Relaxed structures from a DFT study of these cases:
- (2,4-dimethylpentadienyl)(ethylcyclopentadienyl)ruthenium adsorbed on a full inhibitor layer of trimethoxy(propyl)silane (bound by Si(nPr)(OMe)3 + H* → SiC5H13O2* + CH4O; 2.8 per nm²) on amorphous SiO2 with 4.1 OH per nm²
- the reaction O-H* + Ru(EtCp)(dmpd) → O-Ru(EtCp)* + Hdmpd (Ru(EtCp)(dmpd) = (2,4-dimethylpentadienyl)(ethylcyclopentadienyl)ruthenium) at a full inhibitor layer of trimethoxy(propyl)silane (bound by Si(nPr)(OMe)3 + H* → SiC5H13O2* + CH4O; 2.8 per nm²) on amorphous SiO2 with 4.1 OH per nm²
- the reaction O-[C5H13O2Si]* + Ru(EtCp)(dmpd) → O-Ru(EtCp)* + [C5H13O2Si]dmpd (Ru(EtCp)(dmpd) = (2,4-dimethylpentadienyl)(ethylcyclopentadienyl)ruthenium) at a full inhibitor layer of trimethoxy(propyl)silane (bound by Si(nPr)(OMe)3 + H* → SiC5H13O2* + CH4O; 2.8 per nm²) on amorphous SiO2 with 4.1 OH per nm²
- (2,4-dimethylpentadienyl)(ethylcyclopentadienyl)ruthenium adsorbed on a full inhibitor layer of trimethoxy(propyl)silane (bound by Si(nPr)(OMe)3 + H* → SiC5H13O2* + CH4O; 2.8 per nm²), less one molecule per cell, on amorphous SiO2 with 4.1 OH per nm²
- the reaction O-H* + Ru(EtCp)(dmpd) → O-Ru(EtCp)* + Hdmpd (Ru(EtCp)(dmpd) = (2,4-dimethylpentadienyl)(ethylcyclopentadienyl)ruthenium) at a full inhibitor layer of trimethoxy(propyl)silane (bound by Si(nPr)(OMe)3 + H* → SiC5H13O2* + CH4O; 2.8 per nm²), less one molecule per cell, on amorphous SiO2 with 4.1 OH per nm²
- the reaction O-[C5H13O2Si]* + Ru(EtCp)(dmpd) → O-Ru(EtCp)* + [C5H13O2Si]dmpd (Ru(EtCp)(dmpd) = (2,4-dimethylpentadienyl)(ethylcyclopentadienyl)ruthenium) at a full inhibitor layer of trimethoxy(propyl)silane (bound by Si(nPr)(OMe)3 + H* → SiC5H13O2* + CH4O; 2.8 per nm²), less one molecule per cell, on amorphous SiO2 with 4.1 OH per nm²

They can include metastable forms and reference structures, such as a clean host or a free molecule. Learned potentials proposed many of the starting structures, and made any amorphous part.

A slab (C34H80O68RuSi33), relaxed in r2SCAN+rVV10 with the first 34 atoms held:
216
Lattice="12.0481 0 0 -0.1842 12.0409 0 0 0 32.5" pbc="T T F"
H 6.495 8.504 6
H 1.397 2.37 6.221
H 5.891 4.253 6.189
H 11.44 11.547 6.236
O 0.269 11.591 6.618
O 0.771 2.226 6.933
O 8.161 3.645 7.092
H 10.633 4.226 7.212
Si 6.606 3.958 7.436
Si 6.571 8.685 7.449
Si 0.771 0.764 7.654
O 7.192 10.182 7.744
H 2.94 4.14 7.884
Si 9.444 3.98 8.027
O 5.941 2.668 8.148
O 7.549 7.546 8.092
O 5.076 8.57 8.086
O 2.237 0.405 8.21
O 6.488 5.182 8.481
O 9.145 0.083 8.704
O 11.695 0.874 8.784
O 9.067 5.368 8.81
O 3.884 10.753 8.875
O 9.703 2.679 8.951
Si 7.654 6.183 8.968
Si 7.948 10.878 9.001
Si 3.326 0.06 9.347
Si 10.2 1.178 9.301
Si 4.285 9.267 9.312
O 8.806 9.659 9.647
O 2.968 8.441 9.835
O 6.863 11.426 10.101
O 5.329 9.28 10.562
O 2.308 11.819 10.685
Si 3.02 4.303 9.331
O 3.026 5.897 9.479
O 4.473 1.162 9.664
Si 5.365 2.513 9.661
O 4.384 3.741 9.994
O 1.802 3.606 10.144
O 7.313 6.464 10.52
Si 2.846 7.028 10.59
O 6.561 2.627 10.764
O 10.346 1.085 10.903
Si 9.201 9.478 11.216
O 1.404 6.782 11.298
O 10.672 10.044 11.484
O 11.752 3.261 11.566
O 4.125 7.048 11.604
Si 1.322 3.326 11.668
O 9.025 7.964 11.723
Si 7.109 11.471 11.717
O 9.072 3.158 11.821
Si 10.492 2.325 11.933
Si 4.978 8.41 11.923
O 7.949 0.856 12.045
Si 7.607 2.425 11.982
Si 7.676 7.091 11.964
Si 1.988 0.305 12.119
O 8.17 10.342 12.101
O 1.99 1.936 12.204
O 0.298 11.857 12.337
O 6.413 7.974 12.518
O 1.746 4.576 12.641
Si 1.189 6.112 12.772
Si 11.4 10.641 12.797
O 5.89 11.286 12.77
O 4 9.285 12.869
O 7.983 5.964 13.052
O 2.722 11.63 13.24
O 0.236 9.388 13.313
O 10.746 1.824 13.432
O 11.751 6.051 13.418
O 7.073 2.811 13.455
H 9.3 3.908 13.567
O 1.94 7.209 13.727
Si 3.332 10.302 13.938
O 10.349 11.285 13.864
Si 1.118 8.501 14.342
Si 5.897 11.359 14.415
Si 10.261 0.724 14.521
H 4.466 3.265 14.498
O 9.267 4.218 14.482
H 5.375 4.793 14.452
Si 8.566 5.68 14.548
O 8.715 1.088 14.836
Si 7.341 1.956 14.838
H 3.627 4.798 14.797
H 4.427 7.744 14.812
O 6.156 0.849 14.871
H 1.385 2.022 14.936
C 4.564 4.258 14.949
O 9.731 6.77 14.912
O 2.265 9.508 14.863
O 4.473 10.805 14.945
Si 11.315 6.469 14.958
O 7.022 10.437 15.109
O 0.072 7.84 15.378
H 9.742 9.36 15.366
H 2.736 0.987 15.48
O 7.427 5.716 15.673
C 2.075 1.813 15.761
H 7.018 6.6 15.832
C 4.782 7.674 15.84
O 11.093 0.872 15.876
H 2.685 2.699 15.937
O 6.169 7.997 15.903
O 11.721 5.326 16.01
O 7.153 2.876 16.125
H 4.657 6.647 16.178
O 4.797 4.176 16.349
Si 6.866 9.407 16.387
C 9.577 9.526 16.429
H 9.946 3.2 16.526
H 4.188 8.337 16.472
H 9.592 10.599 16.63
O 0.335 10.99 16.73
O 8.345 8.949 16.844
O 1.374 1.52 16.959
H 2.264 6.683 17.028
H 10.381 9.053 16.989
Si 0.105 0.502 17.063
Si 5.947 3.333 17.146
H 4.889 1.12 17.243
H 9.028 4.426 17.42
H 2.194 10.363 17.413
C 9.729 3.593 17.517
H 1.915 4.119 17.473
H 0.883 9.161 17.475
H 4.873 10.292 17.547
C 1.13 10.213 17.621
Si 11.864 5.225 17.656
H 3.521 5.788 17.847
H 9.366 6.952 17.774
C 5.919 10.108 17.814
H 8.967 0.166 17.852
H 5.683 6.095 17.905
C 5.235 1.847 17.987
C 2.498 6.151 17.961
H 9.255 2.823 18.123
C 1.571 4.937 18.114
H 6.334 11.091 18.063
O 10.937 3.992 18.171
O 6.544 4.257 18.338
O 11.362 6.644 18.301
H 3.267 2.637 18.376
H 7.375 6.143 18.418
H 6.047 1.354 18.541
C 6.417 5.642 18.572
C 10.013 6.92 18.654
H 0.938 10.47 18.668
C 11.543 0.698 18.797
H 5.521 8.224 18.797
C 9.079 0.037 18.934
H 11.189 1.725 18.928
C 4.091 2.202 18.945
H 3.221 0.225 19.037
H 3.078 7.99 18.964
C 6.003 9.179 19.036
H 10.569 10.721 18.974
H 1.62 4.548 19.137
C 2.434 7.122 19.134
H 9.978 7.899 19.136
H 7.052 8.94 19.243
H 1.417 7.478 19.3
H 8.207 11.292 19.255
C 10.326 11.731 19.323
H 0.413 0.642 19.397
H 8.766 0.968 19.411
H 9.636 6.173 19.359
H 4.422 2.977 19.647
H 6.094 5.795 19.606
C 3.576 1 19.722
H 8.975 4.177 20.085
H 2.774 6.635 20.053
H 4.305 10.003 20.109
H 4.365 0.564 20.34
C 5.358 9.767 20.283
H 2.746 1.273 20.379
H 10.383 11.696 20.416
H 6.602 3.021 20.465
H 11.234 4.941 20.625
H 5.859 10.694 20.577
C 8.762 3.423 20.827
C 7.498 2.794 21.02
H 11.685 2.535 21.138
H 7.642 6.785 21.051
H 5.414 9.071 21.123
C 11.537 4.62 21.623
H 0.568 4.761 21.703
C 9.693 2.877 21.766
C 11.159 3.165 21.866
H 9.2 6.999 21.866
H 5.888 5.504 22.01
C 8.118 6.987 22.012
C 7.621 1.851 22.078
H 7.806 7.99 22.324
H 11.048 5.27 22.351
H 6.839 1.21 22.454
C 8.978 1.909 22.544
H 11.508 2.846 22.853
Ru 8.026 3.841 22.896
C 6.431 5.309 22.933
C 7.692 5.97 23.038
H 9.404 1.303 23.331
H 5.781 5.188 23.788
C 8.644 5.598 24.035
H 9.611 6.093 23.982
C 8.569 4.455 24.886
C 7.383 3.663 24.95
H 6.415 4.11 25.128
H 10.726 4.349 25.066
H 7.503 2.696 25.433
C 9.827 4.023 25.592
H 9.856 2.937 25.691
H 9.854 4.441 26.603

A slab (C34H80O68RuSi33), relaxed in r2SCAN+rVV10 with the first 34 atoms held:
216
Lattice="12.0481 0 0 -0.1842 12.0409 0 0 0 32.5" pbc="T T F"
H 6.495 8.504 6
H 1.397 2.37 6.221
H 5.891 4.253 6.189
H 11.44 11.547 6.236
O 0.269 11.591 6.618
O 0.771 2.226 6.933
O 8.161 3.645 7.092
H 10.633 4.226 7.212
Si 6.606 3.958 7.436
Si 6.571 8.685 7.449
Si 0.771 0.764 7.654
O 7.192 10.182 7.744
H 2.94 4.14 7.884
Si 9.444 3.98 8.027
O 5.941 2.668 8.148
O 7.549 7.546 8.092
O 5.076 8.57 8.086
O 2.237 0.405 8.21
O 6.488 5.182 8.481
O 9.145 0.083 8.704
O 11.695 0.874 8.784
O 9.067 5.368 8.81
O 3.884 10.753 8.875
O 9.703 2.679 8.951
Si 7.654 6.183 8.968
Si 7.948 10.878 9.001
Si 3.326 0.06 9.347
Si 10.2 1.178 9.301
Si 4.285 9.267 9.312
O 8.806 9.659 9.647
O 2.968 8.441 9.835
O 6.863 11.426 10.101
O 5.329 9.28 10.562
O 2.308 11.819 10.685
Si 3.015 4.299 9.328
O 3.034 5.895 9.465
O 4.47 1.16 9.659
Si 5.36 2.511 9.66
O 4.375 3.737 9.993
O 1.793 3.61 10.144
O 7.296 6.473 10.51
Si 2.858 7.023 10.575
O 6.536 2.614 10.775
O 10.355 1.106 10.905
Si 9.189 9.473 11.218
O 1.413 6.777 11.276
O 10.66 10.038 11.497
O 11.736 3.291 11.573
O 4.129 7.043 11.598
O 9.037 3.171 11.737
Si 1.304 3.325 11.663
O 9.016 7.956 11.729
Si 7.108 11.48 11.717
Si 10.452 2.375 11.924
Si 4.988 8.4 11.921
Si 7.605 2.44 11.978
Si 7.675 7.067 11.957
Si 1.984 0.302 12.119
O 7.942 0.862 12.063
O 8.161 10.341 12.101
O 1.967 1.934 12.207
O 0.301 11.839 12.349
O 6.416 7.948 12.527
O 1.747 4.574 12.639
Si 1.199 6.113 12.745
Si 11.387 10.64 12.807
O 5.886 11.285 12.77
O 4.013 9.27 12.877
O 7.987 5.892 12.995
O 2.728 11.627 13.237
O 0.205 9.378 13.337
O 10.723 1.846 13.418
O 11.75 6.079 13.365
O 7.061 2.818 13.454
O 1.945 7.206 13.709
Si 3.342 10.298 13.932
O 10.343 11.297 13.876
Si 1.123 8.493 14.331
H 5.346 4.895 14.444
Si 5.905 11.348 14.415
Si 10.255 0.747 14.504
H 4.458 3.357 14.532
O 9.28 4.177 14.476
Si 8.572 5.642 14.487
Si 7.334 1.967 14.829
H 3.604 4.882 14.825
O 9.712 6.774 14.816
O 6.172 0.834 14.886
O 8.717 1.11 14.868
Si 11.291 6.491 14.89
H 4.349 7.646 14.939
O 2.266 9.502 14.852
O 4.477 10.801 14.95
C 4.551 4.359 14.965
H 1.404 2.429 15.074
H 10.033 4.061 15.064
O 7.027 10.405 15.09
H 2.581 1.117 15.335
O 0.093 7.804 15.378
H 9.775 9.348 15.374
O 7.407 5.708 15.587
H 6.992 6.588 15.742
C 2.08 1.97 15.803
O 11.106 0.927 15.854
O 11.626 5.261 15.9
O 6.121 7.992 15.946
C 4.724 7.699 15.962
H 2.835 2.699 16.096
O 7.122 2.897 16.111
O 4.817 4.303 16.364
H 4.582 6.727 16.437
Si 6.883 9.386 16.378
C 9.592 9.467 16.44
H 4.164 8.459 16.509
H 9.599 10.532 16.683
O 0.362 11.047 16.692
H 9.77 2.777 16.807
O 8.353 8.867 16.805
Si 0.118 0.554 17.037
O 1.382 1.579 16.976
H 10.383 8.966 16.993
Si 5.951 3.418 17.14
H 9.061 4.37 17.183
H 4.808 1.255 17.253
H 2.221 6.936 17.334
H 1.022 9.244 17.398
H 2.261 10.518 17.35
C 9.624 3.526 17.586
H 1.93 4.492 17.611
Si 11.671 5.241 17.553
C 1.209 10.306 17.563
H 4.934 10.287 17.587
H 9.008 0.202 17.786
C 6.002 10.173 17.805
H 6.172 6.292 17.911
O 10.856 6.614 17.916
H 6.378 11.194 17.931
C 5.187 1.965 17.999
O 10.891 3.928 18.111
C 1.337 5.179 18.225
H 7.874 5.92 18.201
O 6.586 4.303 18.343
C 2.045 6.531 18.338
H 3.252 2.824 18.412
H 9.036 3.079 18.385
H 5.984 1.437 18.541
C 6.852 5.68 18.504
H 4.021 5.696 18.614
H 1.007 10.534 18.615
C 11.559 0.711 18.781
H 1.394 7.255 18.839
C 9.097 0.062 18.868
H 11.215 1.738 18.941
H 10.579 10.736 18.927
C 4.065 2.353 18.969
H 5.804 8.363 18.971
H 3.133 0.404 19.052
C 3.36 6.419 19.096
H 9.598 7.715 19.083
C 6.196 9.377 19.103
H 1.281 4.706 19.213
C 10.393 6.976 19.206
H 3.878 7.379 19.151
H 8.214 11.321 19.169
H 8.782 0.991 19.347
H 7.266 9.252 19.298
C 10.334 11.744 19.282
H 0.432 0.632 19.375
H 6.718 5.927 19.56
C 3.511 1.164 19.741
H 4.431 3.108 19.675
H 9.989 6.113 19.745
H 11.2 7.415 19.802
H 3.184 6.075 20.118
H 4.452 10.143 20.142
C 5.527 10.029 20.305
H 4.285 0.701 20.358
H 2.688 1.461 20.396
H 6.711 3.189 20.409
H 9.266 3.979 20.352
H 10.369 11.697 20.376
H 5.94 11.026 20.48
H 11.594 4.006 20.724
C 7.504 2.776 21.014
C 8.863 3.199 20.981
H 5.672 9.44 21.214
H 7.922 6.597 21.337
H 11.551 1.675 21.576
C 11.724 3.805 21.789
C 9.606 2.43 21.93
C 7.38 1.738 21.981
H 0.747 3.798 22.001
H 6.479 1.197 22.225
C 11.083 2.475 22.165
H 6.032 5.437 22.195
H 9.45 6.697 22.229
H 11.264 4.624 22.348
C 8.363 6.734 22.326
C 8.681 1.535 22.555
H 8.086 7.737 22.667
Ru 8.003 3.559 23.017
C 6.534 5.144 23.115
H 11.284 2.235 23.213
H 8.932 0.806 23.313
C 7.843 5.695 23.282
H 5.857 5.03 23.95
H 9.752 5.597 24.249
C 8.745 5.187 24.266
C 7.311 3.315 25.046
C 8.562 4.006 25.045
H 6.383 3.833 25.24
H 10.698 3.726 25.261
H 7.341 2.316 25.475
C 9.764 3.432 25.743
H 9.709 2.343 25.764
H 9.798 3.775 26.782

A slab (C34H80O68RuSi33), relaxed in r2SCAN+rVV10 with the first 34 atoms held:
216
Lattice="12.0481 0 0 -0.1842 12.0409 0 0 0 32.5" pbc="T T F"
H 6.495 8.504 6
H 1.397 2.37 6.221
H 5.891 4.253 6.189
H 11.44 11.547 6.236
O 0.269 11.591 6.618
O 0.771 2.226 6.933
O 8.161 3.645 7.092
H 10.633 4.226 7.212
Si 6.606 3.958 7.436
Si 6.571 8.685 7.449
Si 0.771 0.764 7.654
O 7.192 10.182 7.744
H 2.94 4.14 7.884
Si 9.444 3.98 8.027
O 5.941 2.668 8.148
O 7.549 7.546 8.092
O 5.076 8.57 8.086
O 2.237 0.405 8.21
O 6.488 5.182 8.481
O 9.145 0.083 8.704
O 11.695 0.874 8.784
O 9.067 5.368 8.81
O 3.884 10.753 8.875
O 9.703 2.679 8.951
Si 7.654 6.183 8.968
Si 7.948 10.878 9.001
Si 3.326 0.06 9.347
Si 10.2 1.178 9.301
Si 4.285 9.267 9.312
O 8.806 9.659 9.647
O 2.968 8.441 9.835
O 6.863 11.426 10.101
O 5.329 9.28 10.562
O 2.308 11.819 10.685
Si 3.011 4.301 9.329
O 3.025 5.896 9.47
O 4.469 1.161 9.66
Si 5.358 2.514 9.659
O 4.372 3.739 9.991
O 1.789 3.61 10.144
O 7.3 6.471 10.511
Si 2.854 7.025 10.58
O 6.534 2.622 10.773
O 10.354 1.106 10.905
Si 9.193 9.476 11.218
O 1.41 6.784 11.288
O 10.665 10.04 11.496
O 11.735 3.291 11.576
O 4.129 7.042 11.598
O 9.038 3.174 11.735
Si 1.303 3.328 11.664
O 9.019 7.961 11.729
Si 7.11 11.482 11.717
Si 10.45 2.374 11.924
Si 4.989 8.399 11.92
Si 7.604 2.446 11.975
Si 7.682 7.066 11.958
Si 1.983 0.305 12.117
O 7.936 0.868 12.06
O 8.168 10.348 12.101
O 1.968 1.936 12.204
O 0.3 11.844 12.35
O 6.417 7.943 12.526
O 1.745 4.576 12.64
Si 1.197 6.114 12.756
Si 11.389 10.642 12.808
O 5.894 11.277 12.774
O 4.012 9.272 12.873
O 8.012 5.895 12.994
O 2.727 11.63 13.234
O 0.21 9.379 13.335
O 10.717 1.842 13.417
O 11.753 6.073 13.389
O 7.064 2.831 13.45
O 1.945 7.207 13.719
Si 3.341 10.301 13.928
O 10.345 11.295 13.879
Si 1.123 8.497 14.335
H 5.359 4.845 14.413
Si 5.902 11.356 14.417
Si 10.242 0.744 14.501
H 4.454 3.317 14.495
O 9.288 4.172 14.491
Si 8.58 5.637 14.492
Si 7.327 1.97 14.821
H 3.614 4.853 14.772
O 6.154 0.849 14.87
O 8.7 1.099 14.851
C 4.553 4.319 14.926
Si 11.301 6.491 14.917
O 9.718 6.764 14.85
H 4.416 7.694 14.854
O 2.268 9.507 14.852
O 4.475 10.804 14.943
H 1.279 2.444 15.031
H 10.031 4.057 15.094
O 7.021 10.43 15.123
H 2.465 1.131 15.263
O 0.09 7.82 15.386
H 9.677 9.319 15.382
O 7.397 5.704 15.572
C 1.986 1.993 15.737
H 6.995 6.59 15.734
O 11.071 0.935 15.862
O 11.655 5.278 15.937
C 4.766 7.676 15.886
O 6.156 7.997 15.935
H 2.755 2.726 15.981
O 7.128 2.89 16.114
O 4.799 4.266 16.327
H 4.636 6.668 16.281
Si 6.85 9.411 16.409
C 9.562 9.491 16.45
H 4.175 8.378 16.477
H 9.628 10.564 16.643
O 0.363 11.076 16.679
O 1.336 1.626 16.947
H 9.73 2.853 16.867
O 8.321 8.969 16.917
Si 0.097 0.572 17.035
H 10.362 8.979 16.98
Si 5.936 3.403 17.124
H 2.234 6.738 17.087
H 4.816 1.218 17.236
H 9.049 4.443 17.305
H 0.97 9.25 17.371
H 2.235 10.5 17.377
H 4.838 10.36 17.457
H 1.806 4.218 17.565
Si 11.726 5.251 17.594
C 1.173 10.305 17.558
C 9.623 3.587 17.668
H 8.957 0.244 17.809
C 5.864 10.162 17.786
C 5.166 1.948 17.976
H 7.574 6.082 17.979
H 5.81 6.218 18.033
O 10.973 6.65 17.987
H 6.288 11.148 18.008
H 3.387 5.907 18.106
C 2.351 6.258 18.067
O 10.908 3.964 18.157
C 1.418 5.046 18.169
H 3.2 2.769 18.29
O 6.554 4.304 18.322
H 9.062 3.121 18.476
C 6.672 5.71 18.47
H 5.948 1.436 18.554
H 0.949 10.517 18.609
C 11.539 0.709 18.779
H 5.371 8.339 18.842
C 9.065 0.079 18.886
C 4.01 2.359 18.896
H 10.533 10.739 18.874
H 11.2 1.735 18.953
H 9.523 7.694 18.972
H 3.124 0.396 19.09
H 2.793 8.136 19.071
C 5.852 9.3 19.056
H 1.405 4.666 19.198
C 10.266 6.925 19.187
C 2.121 7.279 19.172
H 1.096 7.654 19.159
H 8.181 11.335 19.18
H 6.881 9.059 19.348
C 10.307 11.738 19.264
H 0.406 0.617 19.378
H 8.766 1.002 19.39
H 6.717 5.925 19.538
H 4.338 3.17 19.556
H 9.751 6.034 19.56
C 3.464 1.212 19.733
H 4.104 10.226 19.943
H 10.948 7.286 19.964
H 8.377 4.222 20.116
H 2.307 6.832 20.153
C 5.134 9.982 20.213
H 2.616 1.534 20.344
H 4.229 0.81 20.402
H 10.363 11.653 20.354
H 5.633 10.918 20.478
H 6.238 2.691 20.609
H 11.076 3.854 20.819
H 4.395 4.983 20.783
H 5.056 6.651 21.004
C 8.08 3.855 21.084
H 5.109 9.35 21.105
C 6.956 3.016 21.346
C 4.936 5.665 21.435
H 6.573 7.539 21.469
C 11.231 4.024 21.887
H 0.123 4.567 22.01
H 9.998 5.786 22.003
H 8.254 7.315 22.094
C 7.206 7.033 22.185
C 8.763 4.082 22.329
H 11.336 3.049 22.368
Ru 6.733 4.942 22.402
C 10.061 4.807 22.489
H 3.498 3.732 22.593
C 6.932 2.721 22.736
C 4.693 5.494 22.832
H 6.193 2.121 23.245
C 8.043 3.377 23.34
C 3.634 4.541 23.313
H 2.673 5.058 23.405
C 6.775 6.778 23.525
H 10.241 4.996 23.551
C 5.538 6.118 23.798
H 3.879 4.106 24.284
H 8.304 3.351 24.389
H 8.736 6.976 24.37
C 7.694 7.055 24.684
H 5.351 5.864 24.838
H 7.544 8.077 25.049
H 7.527 6.369 25.516

A slab (C29H68O66RuSi32), relaxed in r2SCAN+rVV10 with the first 34 atoms held:
196
Lattice="12.0481 0 0 -0.1842 12.0409 0 0 0 30" pbc="T T F"
H 6.495 8.504 6
H 1.397 2.37 6.221
H 5.891 4.253 6.189
H 11.44 11.547 6.236
O 0.269 11.591 6.618
O 0.771 2.226 6.933
O 8.161 3.645 7.092
H 10.633 4.226 7.212
Si 6.606 3.958 7.436
Si 6.571 8.685 7.449
Si 0.771 0.764 7.654
O 7.192 10.182 7.744
H 2.94 4.14 7.884
Si 9.444 3.98 8.027
O 5.941 2.668 8.148
O 7.549 7.546 8.092
O 5.076 8.57 8.086
O 2.237 0.405 8.21
O 6.488 5.182 8.481
O 9.145 0.083 8.704
O 11.695 0.874 8.784
O 9.067 5.368 8.81
O 3.884 10.753 8.875
O 9.703 2.679 8.951
Si 7.654 6.183 8.968
Si 7.948 10.878 9.001
Si 3.326 0.06 9.346
Si 10.2 1.178 9.301
Si 4.285 9.267 9.312
O 8.806 9.659 9.647
O 2.968 8.441 9.835
O 6.863 11.426 10.101
O 5.329 9.28 10.562
O 2.308 11.819 10.685
Si 3.022 4.304 9.328
O 3.051 5.898 9.469
O 4.477 1.157 9.664
Si 5.367 2.51 9.663
O 4.378 3.731 9.998
O 1.79 3.626 10.138
O 7.316 6.461 10.521
Si 2.858 7.024 10.58
O 6.561 2.628 10.77
O 10.348 1.088 10.904
Si 9.191 9.482 11.219
O 1.411 6.771 11.273
O 10.658 10.059 11.487
O 11.748 3.256 11.581
O 4.126 7.05 11.604
Si 1.319 3.328 11.66
O 9.027 7.964 11.724
Si 7.102 11.48 11.721
Si 10.489 2.319 11.945
O 9.068 3.158 11.855
Si 4.983 8.408 11.926
O 7.965 0.858 12.032
Si 7.6 2.421 11.995
Si 7.678 7.092 11.961
Si 1.993 0.306 12.114
O 8.15 10.336 12.103
O 1.998 1.939 12.181
O 0.298 11.866 12.338
O 6.419 7.97 12.517
O 1.739 4.577 12.638
Si 1.192 6.118 12.75
Si 11.401 10.646 12.794
O 5.89 11.342 12.792
O 4.029 9.279 12.894
O 7.978 5.962 13.051
O 2.732 11.622 13.226
O 0.252 9.397 13.288
O 10.745 1.809 13.445
O 11.742 6.079 13.374
O 7.043 2.789 13.467
H 9.314 3.873 13.604
O 1.939 7.218 13.7
Si 3.348 10.308 13.943
O 10.363 11.272 13.885
Si 1.128 8.51 14.319
Si 5.905 11.366 14.444
Si 10.244 0.711 14.529
H 1.232 1.08 14.491
O 9.288 4.225 14.504
Si 8.587 5.688 14.529
O 8.698 1.067 14.822
Si 7.334 1.964 14.868
Si 11.314 6.491 14.914
O 9.73 6.79 14.886
O 2.269 9.512 14.857
O 6.18 0.833 14.98
H 2.739 1.873 14.981
H 1.187 2.756 15.045
O 4.474 10.818 14.961
O 7.02 10.378 15.06
C 1.673 1.787 15.193
H 4.361 7.434 15.209
H 2.227 4.638 15.276
H 4.717 4.711 15.284
O 0.069 7.856 15.351
O 7.449 5.645 15.675
O 11.031 0.843 15.921
H 6.988 6.491 15.887
O 11.708 5.34 15.954
O 6.167 7.985 16.031
H 4.146 3.276 16.143
H 7.23 3.878 16.054
O 7.205 2.909 16.154
C 4.161 4.369 16.162
C 2.746 4.931 16.192
H 2.775 6.025 16.172
C 4.761 7.774 16.166
H 10.407 9.26 16.19
H 9.355 10.673 16.328
Si 6.965 9.384 16.375
O 1.499 1.343 16.529
H 4.244 8.686 16.466
O 8.454 8.818 16.656
C 9.576 9.688 16.744
O 0.255 10.915 16.79
H 4.592 7.004 16.919
Si 0.181 0.482 16.97
H 9.778 3.204 17.096
H 4.721 4.656 17.056
H 1.903 3.37 17.437
C 1.952 4.462 17.417
H 1.126 9.172 17.43
H 2.226 10.573 17.38
H 9.429 4.894 17.499
Si 0.242 5.136 17.484
C 1.209 10.244 17.614
H 5.201 10.47 17.741
H 10.407 7.312 17.848
H 9.868 9.808 17.79
C 6.281 10.305 17.831
H 6.716 11.313 17.792
H 3.323 1.486 17.937
C 9.875 3.967 17.87
H 9.298 0.298 18.034
H 5.917 2.225 18.018
O 11.241 4.14 18.237
O 0.283 6.583 18.249
H 2.486 4.743 18.328
C 11.916 0.918 18.737
C 4.018 1.293 18.74
C 11.129 7.216 18.667
H 6.214 7.574 18.701
H 1.014 10.43 18.675
C 5.394 1.66 18.778
H 11.657 1.981 18.789
H 9.323 3.651 18.756
H 11.377 8.218 19.021
C 9.456 0.396 19.111
H 0.855 0.851 19.212
C 6.61 9.658 19.186
H 5.554 4.908 19.303
H 4.812 8.447 19.328
H 7.692 9.501 19.26
H 10.901 11.047 19.34
H 9.213 1.428 19.375
C 5.896 8.333 19.421
C 10.892 0.072 19.502
H 10.662 6.656 19.483
H 8.56 11.781 19.616
H 3.891 5.304 19.905
C 3.74 0.574 19.953
C 5.959 1.171 19.99
C 4.776 4.693 20.033
H 6.345 10.362 19.98
H 2.792 0.138 20.235
H 6.981 1.311 20.305
H 6.102 7.94 20.418
Ru 4.316 2.619 20.46
H 2.314 4.542 20.475
H 11.012 0.238 20.578
C 4.94 0.492 20.729
H 1.504 2.941 20.693
H 7.318 4.303 20.734
C 2.401 3.534 20.86
C 5.26 4.348 21.332
C 6.73 4.443 21.644
H 5.038 10.725 21.802
H 6.973 5.436 22.035
C 4.906 11.793 22.021
C 3.078 3.28 22.093
C 4.402 3.766 22.315
H 7.207 0.088 22.373
H 7.046 3.701 22.379
H 1.862 1.604 22.647
H 3.968 11.867 22.578
C 6.251 0.233 22.881
H 6.15 1.298 23.1
C 2.478 2.367 23.128
H 4.88 3.448 23.238
H 3.239 1.871 23.733
H 1.825 2.933 23.8
H 6.108 11.728 23.824
